Relaxed structures from a DFT study of F on O's site in amorphous In-Ga-Zn oxide (In:Ga:Zn = 1:4:1)

They can include metastable forms and reference structures, such as a clean host or a free molecule. Learned potentials proposed many of the starting structures, and made any amorphous part.

A periodic cell (FGa48In12O101Zn12, charge +1), relaxed in r2SCAN:
174
Lattice="12.821 0 0 0 12.821 0 0 0 12.821" pbc="T T T"
O 8.281 12.616 0.001
O 10.858 1.581 0.21
O 6.048 4.96 0.169
O 11.868 11.365 0.239
Ga 4.471 1.281 0.298
O 8.757 3.811 0.541
O 0.305 7.818 0.474
O 10.442 8.915 0.469
In 3.638 11.195 0.47
Ga 12.672 1.609 0.61
O 6.267 1.835 0.571
O 1.424 4.886 0.592
O 10.654 6.202 0.827
In 4.585 6.414 0.766
O 2.807 7.447 0.816
Zn 7.664 7.403 0.878
Ga 6.932 3.542 0.962
O 7.665 9.395 1.184
O 3.422 2.772 1.259
O 1.696 10.405 1.257
Ga 7.408 0.46 1.443
O 0.702 0.26 1.527
Ga 11.588 7.708 1.502
O 3.801 0.152 1.679
Ga 9.525 5.059 1.727
Ga 9.35 9.682 1.729
Ga 1.471 8.635 1.8
Ga 0.095 11.289 1.832
O 5.957 7.566 1.889
Zn 10.074 2.186 1.954
O 12.813 2.899 2.034
O 4.518 10.171 2.121
Ga 0.563 4.683 2.222
Ga 6.176 9.408 2.307
Zn 2.294 1.074 2.438
O 8.315 1.698 2.419
O 8.302 6.247 2.436
O 12.4 9.217 2.437
F 9.732 11.355 2.37
O 12.486 6.252 2.746
O 6.507 12.361 2.723
O 6.641 3.827 2.771
O 4.288 5.532 2.802
O 10.359 3.93 2.869
Zn 3.533 3.712 3.005
Zn 6.308 5.717 3.026
O 11.006 1.006 3.185
O 9.969 8.642 3.162
Zn 5.006 0.625 3.484
Ga 12.496 1.943 3.612
O 1.754 4.465 3.587
O 1.793 8.032 3.565
O 12.233 11.45 3.632
Ga 7.561 2.589 3.836
Ga 3.855 10.39 3.849
O 3.64 1.96 3.963
Ga 11.378 9.677 4.008
O 6.909 9.973 3.954
O 1.194 1.042 4.149
In 3.347 6.807 4.169
O 2.109 10.896 4.203
In 8.775 7.171 4.261
Ga 10.523 12.433 4.309
Ga 7.124 11.814 4.423
Ga 12.218 6.722 4.487
O 4.357 8.685 4.485
O 6.41 1.512 4.733
Ga 10.352 4.16 4.725
O 10.486 6.076 4.733
O 6.618 6.619 4.695
O 4.721 11.802 4.715
O 8.749 12.641 4.821
O 12.068 3.119 4.997
O 8.642 3.442 5.045
Ga 0.794 12.194 4.98
O 12.192 8.421 5.153
In 1.306 9.302 5.282
Zn 1.108 4.296 5.392
O 10.496 10.591 5.421
In 6.245 8.689 5.514
Ga 2.861 1.555 5.598
O 11.714 0.267 5.721
O 8.313 8.375 5.829
O 2.71 5.787 5.889
O 0.082 5.976 6.135
Zn 5.799 2.432 6.313
O 5.13 4.285 6.347
Ga 6.198 5.776 6.317
O 0.371 10.918 6.324
O 1.976 0.108 6.386
O 2.299 3.128 6.447
O 6.759 11.947 6.477
Ga 11.563 2.002 6.562
O 10.493 4.288 6.646
Ga 4.857 12.02 6.561
O 4.404 1.065 6.72
O 2.457 8.346 6.713
In 8.381 0.419 6.9
O 7.825 5.3 6.911
O 5.145 9.955 6.926
O 9.816 1.881 7.044
Ga 8.782 3.503 7.048
O 5.388 7.283 7.024
In 9.813 9.029 7.028
Ga 11.418 11.513 6.972
Ga 3.489 4.483 7.178
Ga 11.33 5.774 7.246
Ga 1.557 6.79 7.27
Ga 4.1 8.495 7.546
O 7.3 2.307 7.606
O 12.68 2.613 7.833
O 10.047 6.984 7.822
O 9.725 11.928 7.795
Ga 1.309 12.372 8.007
O 11.345 9.928 8.119
O 12.331 12.638 8.268
Zn 1.744 2.557 8.36
O 2.58 5.681 8.385
O 0.422 7.793 8.435
O 8.308 9.643 8.392
Ga 8.61 5.917 8.457
In 6.426 10.711 8.521
O 4.555 11.882 8.588
Zn 4.295 1.101 8.733
O 3.701 3.278 8.73
O 12.149 5.29 8.791
Ga 0.142 9.541 8.899
O 1.574 10.738 8.851
O 8.781 4.119 8.961
O 2.275 0.764 9.184
O 3.848 8.818 9.312
Ga 12.129 3.588 9.422
Ga 7.286 2.966 9.458
Ga 9.25 11.256 9.485
O 7.565 12.119 9.552
O 7.653 6.865 9.688
Ga 11.55 0.507 9.774
O 5.693 1.807 9.902
Zn 12.445 6.795 9.95
O 11.069 2.233 10.019
O 1.099 3.535 9.984
Ga 8.065 8.629 9.978
In 3.297 10.845 10.021
Ga 2.131 5.047 10.061
O 6.174 4.362 10.22
O 6.431 9.44 10.253
Ga 4.568 3.314 10.417
O 10.33 12.262 10.608
O 9.344 9.754 10.738
Ga 4.92 8.581 10.83
O 12.534 9.877 10.774
O 8.106 2.07 10.858
O 1.306 6.454 10.884
O 10.959 7.468 10.918
O 0.1 0.246 10.984
Ga 1.881 0.969 11.064
In 6.876 0.372 11.23
O 10.82 4.618 11.213
Ga 6.71 5.803 11.283
O 3.397 4.558 11.376
Ga 10.93 9.208 11.526
O 3.539 1.967 11.551
In 9.813 2.894 11.594
O 5.335 7.038 11.648
O 2.213 11.917 11.642
O 3.936 9.827 11.734
Ga 0.339 11.385 11.708
Ga 10.106 6.141 11.855
O 8.274 6.486 12.143
O 5.112 12.536 12.198
O 1.133 2.206 12.3
Ga 2.467 3.449 12.641
Zn 10.211 12.483 12.563
Ga 1.478 6.589 12.663

A periodic cell (FGa48In12O101Zn12, charge +1), relaxed in HSE06:
174
Lattice="12.821 0 0 0 12.821 0 0 0 12.821" pbc="T T T"
O 8.278 12.636 0.01
O 10.857 1.596 0.21
O 6.031 4.982 0.191
O 11.892 11.387 0.24
Ga 4.475 1.273 0.298
O 8.736 3.825 0.545
O 0.318 7.801 0.477
O 10.458 8.933 0.458
In 3.644 11.193 0.468
Ga 12.672 1.629 0.605
O 6.255 1.855 0.594
O 1.432 4.877 0.6
O 10.626 6.224 0.845
In 4.592 6.446 0.786
O 2.811 7.442 0.809
Zn 7.666 7.406 0.893
Ga 6.919 3.56 0.974
O 7.68 9.395 1.199
O 3.406 2.764 1.264
O 1.705 10.408 1.272
Ga 7.401 0.48 1.446
O 0.71 0.291 1.522
Ga 11.595 7.707 1.49
O 3.796 0.145 1.663
Ga 9.511 5.059 1.733
Ga 9.368 9.679 1.725
Ga 1.461 8.638 1.803
Ga 0.123 11.325 1.821
O 5.959 7.583 1.898
Zn 10.077 2.179 1.971
O 12.784 2.904 2.035
O 4.532 10.182 2.122
Ga 0.563 4.675 2.225
Ga 6.187 9.421 2.309
Zn 2.306 1.092 2.433
O 8.309 1.712 2.423
O 8.301 6.254 2.45
O 12.403 9.186 2.43
F 9.747 11.345 2.367
O 6.516 12.379 2.731
O 6.641 3.842 2.781
O 4.283 5.556 2.822
O 12.493 6.238 2.754
O 10.339 3.932 2.875
Zn 3.53 3.722 3.003
Zn 6.307 5.732 3.044
O 11.01 0.983 3.186
O 9.976 8.646 3.159
Zn 5.011 0.63 3.5
Ga 12.493 1.931 3.609
O 1.744 4.43 3.584
O 1.819 8.047 3.562
O 12.271 11.437 3.614
Ga 7.558 2.602 3.838
Ga 3.875 10.39 3.853
O 3.631 1.954 3.967
Ga 11.399 9.674 3.992
O 6.896 9.982 3.962
O 1.188 1.036 4.146
In 3.356 6.83 4.183
O 2.139 10.893 4.231
In 8.79 7.183 4.256
Ga 10.524 12.415 4.315
Ga 7.121 11.816 4.423
Ga 12.211 6.723 4.485
O 4.371 8.688 4.497
O 6.405 1.535 4.735
Ga 10.344 4.159 4.726
O 10.483 6.077 4.73
O 6.639 6.629 4.712
O 4.741 11.798 4.724
O 8.746 12.632 4.824
O 12.048 3.103 4.99
Ga 0.806 12.188 4.972
O 8.639 3.441 5.052
O 12.217 8.424 5.134
In 1.318 9.306 5.28
Zn 1.117 4.305 5.392
O 10.515 10.607 5.389
In 6.257 8.692 5.518
Ga 2.858 1.554 5.601
O 11.708 0.258 5.719
O 8.33 8.401 5.802
O 2.705 5.798 5.883
O 0.075 5.98 6.138
Zn 5.801 2.435 6.328
Ga 6.199 5.782 6.323
O 0.38 10.92 6.314
O 1.96 0.123 6.389
O 2.304 3.131 6.446
O 5.128 4.298 6.359
Ga 11.557 1.991 6.543
O 6.766 11.962 6.489
O 10.483 4.292 6.641
Ga 4.874 12.025 6.565
O 4.401 1.059 6.724
O 2.456 8.349 6.716
In 8.397 0.415 6.885
O 7.811 5.292 6.928
O 5.166 9.957 6.931
O 9.816 1.879 7.037
O 5.388 7.292 7.016
In 9.795 9.029 7.037
Ga 11.421 11.505 6.96
Ga 8.78 3.498 7.051
Ga 3.486 4.485 7.177
Ga 11.321 5.772 7.243
Ga 1.555 6.794 7.27
Ga 4.105 8.506 7.539
O 7.307 2.298 7.612
O 12.677 2.586 7.815
O 10.034 6.981 7.806
O 9.719 11.911 7.791
Ga 1.297 12.368 8.002
O 11.352 9.907 8.076
O 12.322 12.621 8.27
Zn 1.75 2.546 8.351
O 2.569 5.673 8.376
O 0.426 7.784 8.45
O 8.287 9.638 8.378
Ga 8.608 5.909 8.461
In 6.423 10.715 8.53
O 4.551 11.866 8.589
Zn 4.293 1.087 8.74
O 3.703 3.282 8.73
O 12.107 5.274 8.797
O 1.563 10.734 8.847
Ga 0.134 9.532 8.89
O 8.774 4.113 8.957
O 2.271 0.755 9.183
O 3.851 8.821 9.306
Ga 12.135 3.562 9.383
Ga 7.287 2.961 9.463
Ga 9.244 11.264 9.488
O 7.558 12.099 9.577
O 7.663 6.862 9.691
Ga 11.548 0.509 9.77
O 5.693 1.804 9.904
O 11.073 2.235 10.024
O 1.095 3.533 9.955
Zn 12.447 6.767 9.961
Ga 8.054 8.627 9.958
In 3.282 10.832 10.009
Ga 2.134 5.032 10.053
O 6.178 4.35 10.248
O 6.426 9.431 10.241
Ga 4.569 3.304 10.413
O 10.329 12.265 10.604
O 9.351 9.74 10.701
Ga 4.916 8.585 10.827
O 12.516 9.879 10.759
O 8.109 2.065 10.859
O 1.308 6.424 10.892
O 10.959 7.452 10.928
O 0.104 0.242 10.966
Ga 1.883 0.957 11.063
In 6.885 0.37 11.237
O 10.78 4.622 11.246
Ga 6.693 5.804 11.299
O 3.389 4.529 11.364
Ga 10.922 9.193 11.508
O 3.539 1.948 11.557
In 9.806 2.896 11.596
O 2.205 11.904 11.629
O 5.323 7.046 11.65
O 3.947 9.849 11.719
Ga 0.329 11.385 11.689
Ga 10.082 6.146 11.871
O 8.255 6.494 12.147
O 5.139 12.54 12.213
O 1.129 2.209 12.283
Ga 2.467 3.438 12.64
Zn 10.215 12.502 12.559
Ga 1.488 6.574 12.667

A periodic cell (FGa48In12O101Zn12, charge -1), relaxed in r2SCAN:
174
Lattice="12.821 0 0 0 12.821 0 0 0 12.821" pbc="T T T"
O 10.824 1.519 0.219
O 6.016 5.008 0.167
Ga 4.4 1.32 0.289
O 12.056 11.321 0.266
O 10.366 8.881 0.435
O 8.718 3.811 0.511
In 3.672 11.205 0.481
Ga 12.644 1.549 0.62
O 6.141 1.942 0.626
O 1.345 4.869 0.584
O 0.22 7.792 0.56
O 10.674 6.153 0.798
In 4.605 6.535 0.752
O 2.76 7.442 0.783
Zn 7.894 7.549 0.902
Ga 6.897 3.605 0.975
Ga 9.358 10.444 0.977
O 7.791 9.472 1.226
O 3.324 2.781 1.254
O 1.821 10.401 1.302
Ga 7.293 0.556 1.387
O 0.725 0.288 1.607
Ga 11.44 7.769 1.584
O 3.803 0.181 1.694
Ga 9.534 5.03 1.694
O 6.049 7.627 1.841
Ga 1.44 8.642 1.798
Ga 0.187 11.264 1.882
Zn 10.065 2.122 1.971
O 12.754 2.866 2.043
O 4.598 10.192 2.114
Ga 0.535 4.643 2.245
Ga 6.286 9.478 2.279
Zn 2.302 1.163 2.435
O 8.274 1.722 2.394
O 8.323 6.232 2.409
O 12.471 9.365 2.411
O 6.51 12.383 2.69
O 6.637 3.881 2.794
O 4.3 5.589 2.768
O 12.477 6.168 2.788
O 10.296 3.893 2.879
F 9.954 10.812 2.949
Zn 3.565 3.756 2.975
Zn 6.327 5.803 2.963
O 10.982 0.937 3.2
O 10.476 8.063 3.266
Zn 4.986 0.636 3.458
Ga 12.483 1.874 3.616
O 1.776 4.404 3.564
O 1.805 8.055 3.551
O 12.366 11.497 3.721
Ga 7.55 2.608 3.825
Ga 3.917 10.381 3.839
Ga 11.346 9.675 3.938
O 3.661 2.011 3.956
O 6.885 10.026 3.978
O 1.228 1.085 4.198
In 3.343 6.832 4.154
In 8.839 7.084 4.251
O 2.195 10.908 4.26
Ga 10.53 12.354 4.347
Ga 12.041 6.833 4.414
Ga 7.113 11.858 4.406
O 4.388 8.674 4.483
O 6.401 1.514 4.707
Ga 10.366 4.071 4.74
O 6.644 6.616 4.683
O 4.762 11.826 4.701
O 8.744 12.636 4.85
O 10.475 5.957 4.943
O 12.046 3.067 4.989
Ga 0.844 12.197 4.994
O 8.649 3.379 5.071
O 12.235 8.476 5.2
In 1.31 9.326 5.27
Zn 1.095 4.365 5.355
In 6.291 8.684 5.491
O 10.557 10.574 5.463
Ga 2.816 1.605 5.566
O 8.381 8.405 5.72
O 11.682 0.277 5.765
O 2.72 5.796 5.865
O 0.076 5.995 6.099
Zn 5.79 2.442 6.283
Ga 6.197 5.773 6.293
O 2.009 0.132 6.397
O 2.252 3.16 6.443
O 5.114 4.295 6.353
O 0.442 10.962 6.408
O 6.739 11.972 6.504
Ga 4.84 12.058 6.548
Ga 11.52 2.012 6.604
O 4.387 1.105 6.694
O 10.52 4.153 6.7
O 2.466 8.344 6.69
In 8.374 0.389 6.931
O 7.831 5.3 6.879
O 5.148 9.96 6.89
O 5.419 7.292 7.016
In 9.844 9.035 6.995
Ga 11.439 11.508 6.993
O 9.782 1.837 7.142
Ga 8.77 3.475 7.068
Ga 11.301 5.736 7.147
Ga 3.458 4.496 7.168
Ga 1.523 6.797 7.22
Ga 4.108 8.502 7.509
O 7.257 2.336 7.604
O 10.045 6.972 7.772
O 9.721 11.878 7.803
O 12.638 2.593 7.886
Ga 1.294 12.338 7.979
O 11.363 9.913 8.129
O 8.279 9.589 8.319
O 12.325 12.62 8.303
Zn 1.689 2.579 8.371
O 2.545 5.703 8.367
Ga 8.611 5.933 8.428
O 0.449 7.804 8.425
In 6.438 10.706 8.466
O 4.563 11.909 8.564
Zn 4.235 1.141 8.691
O 3.652 3.303 8.722
O 12.101 5.292 8.739
Ga 0.162 9.541 8.898
O 1.592 10.743 8.892
O 8.756 4.148 8.952
O 2.254 0.775 9.169
O 3.882 8.851 9.278
Ga 7.238 3.034 9.432
Ga 12.06 3.623 9.463
Ga 9.257 11.275 9.506
O 7.559 12.128 9.501
O 7.652 6.862 9.673
Ga 11.55 0.499 9.804
O 5.629 1.849 9.864
Zn 12.415 6.797 9.877
Ga 8.08 8.623 9.924
O 11.053 2.216 10.048
O 1.051 3.58 10
In 3.336 10.882 10.019
Ga 2.081 5.094 10.052
O 6.127 4.407 10.217
O 6.465 9.468 10.236
Ga 4.517 3.358 10.409
O 10.294 12.297 10.639
O 9.378 9.73 10.671
O 8.043 2.131 10.809
Ga 4.949 8.608 10.793
O 12.552 9.839 10.766
O 1.241 6.477 10.9
O 10.934 7.431 10.869
O 0.113 0.206 10.976
Ga 1.862 0.963 11.05
In 6.778 0.428 11.123
O 10.797 4.564 11.176
Ga 6.714 5.827 11.307
O 3.344 4.587 11.364
O 3.488 2.011 11.537
Ga 10.957 9.154 11.523
In 9.773 2.833 11.61
O 5.325 7.061 11.607
O 2.251 11.927 11.632
O 3.984 9.848 11.72
Ga 0.4 11.344 11.7
Ga 10.117 6.104 11.839
O 8.289 6.498 12.144
O 5.038 12.591 12.166
O 1.084 2.182 12.294
Ga 2.39 3.466 12.614
Zn 10.099 12.386 12.615
O 8.089 0.01 12.699
Ga 1.383 6.583 12.691

A periodic cell (FGa48In12O101Zn12, charge -1), relaxed in HSE06:
174
Lattice="12.821 0 0 0 12.821 0 0 0 12.821" pbc="T T T"
O 10.82 1.536 0.216
O 6.001 5.025 0.182
Ga 4.399 1.321 0.296
O 12.091 11.32 0.262
O 10.377 8.888 0.418
O 8.701 3.824 0.521
In 3.683 11.208 0.478
Ga 12.64 1.554 0.615
O 1.35 4.854 0.591
O 0.238 7.772 0.571
O 6.125 1.965 0.653
O 10.651 6.176 0.816
In 4.611 6.55 0.764
O 2.77 7.429 0.765
Zn 7.889 7.545 0.915
Ga 6.887 3.624 0.985
Ga 9.359 10.448 0.959
O 7.802 9.465 1.241
O 3.319 2.779 1.252
O 1.847 10.4 1.317
Ga 7.285 0.583 1.394
O 0.717 0.3 1.608
Ga 11.447 7.787 1.57
O 3.795 0.177 1.686
Ga 9.524 5.035 1.7
O 6.044 7.633 1.848
Ga 1.453 8.64 1.791
Ga 0.208 11.266 1.871
Zn 10.065 2.12 1.985
O 12.722 2.858 2.042
O 4.616 10.205 2.115
Ga 0.53 4.623 2.247
Ga 6.295 9.479 2.28
Zn 2.3 1.16 2.436
O 8.269 1.737 2.404
O 8.327 6.243 2.429
O 12.482 9.359 2.393
O 6.51 12.405 2.693
O 6.636 3.899 2.8
O 4.29 5.608 2.786
O 12.501 6.151 2.798
O 10.28 3.898 2.883
Zn 3.556 3.761 2.97
Zn 6.324 5.817 2.984
F 9.983 10.811 2.959
O 10.978 0.906 3.194
O 10.516 8.049 3.279
Zn 4.988 0.649 3.469
O 1.85 8.08 3.539
Ga 12.471 1.855 3.61
O 1.76 4.346 3.559
O 12.403 11.478 3.716
Ga 7.544 2.627 3.828
Ga 3.95 10.386 3.844
Ga 11.384 9.678 3.933
O 3.648 2.001 3.96
O 6.875 10.025 3.981
O 1.216 1.078 4.198
In 3.364 6.86 4.167
In 8.856 7.09 4.252
O 2.243 10.916 4.3
Ga 10.517 12.33 4.342
Ga 12.025 6.846 4.392
Ga 7.091 11.852 4.399
O 4.408 8.681 4.497
O 6.396 1.54 4.711
Ga 10.358 4.069 4.742
O 6.657 6.624 4.7
O 4.814 11.821 4.711
O 10.477 5.957 4.94
O 8.728 12.605 4.852
O 12.007 3.036 4.98
Ga 0.855 12.192 4.992
O 8.642 3.387 5.076
O 12.286 8.48 5.172
In 1.34 9.334 5.265
Zn 1.121 4.401 5.354
In 6.307 8.687 5.502
O 10.575 10.565 5.456
Ga 2.807 1.61 5.568
O 8.395 8.423 5.69
O 11.659 0.256 5.761
O 2.723 5.808 5.853
O 0.075 6.001 6.109
Zn 5.789 2.443 6.302
Ga 6.198 5.78 6.302
O 1.987 0.155 6.404
O 2.257 3.17 6.442
O 5.113 4.308 6.364
O 0.455 10.966 6.405
O 6.745 11.986 6.544
Ga 11.509 1.993 6.579
Ga 4.859 12.066 6.559
O 4.38 1.097 6.697
O 10.51 4.159 6.697
O 2.469 8.344 6.694
In 8.391 0.38 6.91
O 7.82 5.299 6.895
O 5.163 9.962 6.897
O 5.418 7.301 7.011
In 9.822 9.045 6.999
Ga 11.44 11.497 6.985
O 9.775 1.834 7.126
Ga 8.766 3.475 7.07
Ga 11.294 5.737 7.138
Ga 3.459 4.5 7.167
Ga 1.515 6.805 7.223
Ga 4.115 8.511 7.507
O 7.262 2.335 7.613
O 10.035 6.974 7.752
O 9.707 11.858 7.805
O 12.633 2.564 7.861
Ga 1.28 12.333 7.974
O 11.371 9.895 8.093
O 8.24 9.567 8.286
O 12.313 12.609 8.302
Zn 1.694 2.565 8.354
O 2.532 5.695 8.356
Ga 8.617 5.929 8.43
O 0.455 7.796 8.446
In 6.438 10.714 8.474
O 4.554 11.894 8.569
Zn 4.231 1.129 8.7
O 3.658 3.308 8.72
O 12.059 5.28 8.742
O 8.751 4.146 8.946
Ga 0.154 9.534 8.892
O 1.582 10.74 8.889
O 2.248 0.77 9.166
O 3.88 8.848 9.277
Ga 7.242 3.035 9.436
Ga 12.071 3.595 9.409
Ga 9.251 11.3 9.521
O 7.547 12.106 9.543
O 7.67 6.857 9.68
Ga 11.554 0.509 9.802
O 5.628 1.847 9.87
Zn 12.41 6.77 9.889
Ga 8.068 8.624 9.896
O 1.047 3.572 9.963
Ga 2.08 5.077 10.041
In 3.321 10.865 10.006
O 11.06 2.225 10.051
O 6.13 4.397 10.239
O 6.458 9.457 10.221
Ga 4.517 3.351 10.404
O 9.383 9.725 10.625
O 10.297 12.314 10.636
O 8.048 2.132 10.809
Ga 4.945 8.612 10.792
O 12.537 9.843 10.75
O 1.235 6.442 10.908
O 10.93 7.425 10.877
O 0.12 0.203 10.959
Ga 1.868 0.953 11.047
In 6.776 0.437 11.132
O 10.754 4.576 11.21
Ga 6.702 5.832 11.317
O 3.332 4.561 11.351
O 3.488 1.998 11.54
Ga 10.947 9.153 11.502
In 9.769 2.845 11.609
O 5.318 7.068 11.611
O 2.249 11.915 11.614
O 3.998 9.871 11.706
Ga 0.397 11.345 11.681
Ga 10.097 6.117 11.857
O 8.27 6.502 12.153
O 5.051 12.602 12.184
O 1.082 2.175 12.285
Ga 2.388 3.453 12.612
Zn 10.078 12.409 12.612
O 8.069 0.045 12.706
Ga 1.389 6.563 12.694
